Relaxed crystal structures

LiPtAs (Cmcm), relaxed in r2SCAN:
{"group": "Cmcm", "cell": {"a": 3.537, "b": 10.377, "c": 5.509}, "sites": [["Li", "4c", 0, 0.33, 0.25], ["Pt", "4a", 0, 0, 0], ["As", "4c", 0, 0.6171, 0.25]]}

KPtAs (P63/mmc), relaxed in r2SCAN:
{"group": "P6_3/mmc", "cell": {"a": 4.154, "c": 10.43}, "sites": [["K", "2a", 0, 0, 0], ["Pt", "2c", "1/3", "2/3", 0.25], ["As", "2d", "1/3", "2/3", 0.75]]}

CaIrAs (Cmcm), relaxed in r2SCAN:
{"group": "Cmcm", "cell": {"a": 3.731, "b": 10.741, "c": 5.679}, "sites": [["Ca", "4c", 0, 0.3146, 0.25], ["Ir", "4a", 0, 0, 0], ["As", "4c", 0, 0.5978, 0.25]]}

NaPtAs (P63/mcm), relaxed in r2SCAN:
{"group": "P6_3/mcm", "cell": {"a": 6.91, "c": 9.413}, "sites": [["Na", "2b", 0, 0, 0], ["Na", "4d", "1/3", "2/3", 0], ["Pt", "6g", 0.275, 0, 0.25], ["As", "6g", 0.6156, 0, 0.25]]}

KPtAs (P63/mcm), relaxed in r2SCAN:
{"group": "P6_3/mcm", "cell": {"a": 6.991, "c": 10.842}, "sites": [["K", "2b", 0, 0, 0], ["K", "4d", "1/3", "2/3", 0], ["Pt", "6g", 0.2799, 0, 0.25], ["As", "6g", 0.6198, 0, 0.25]]}
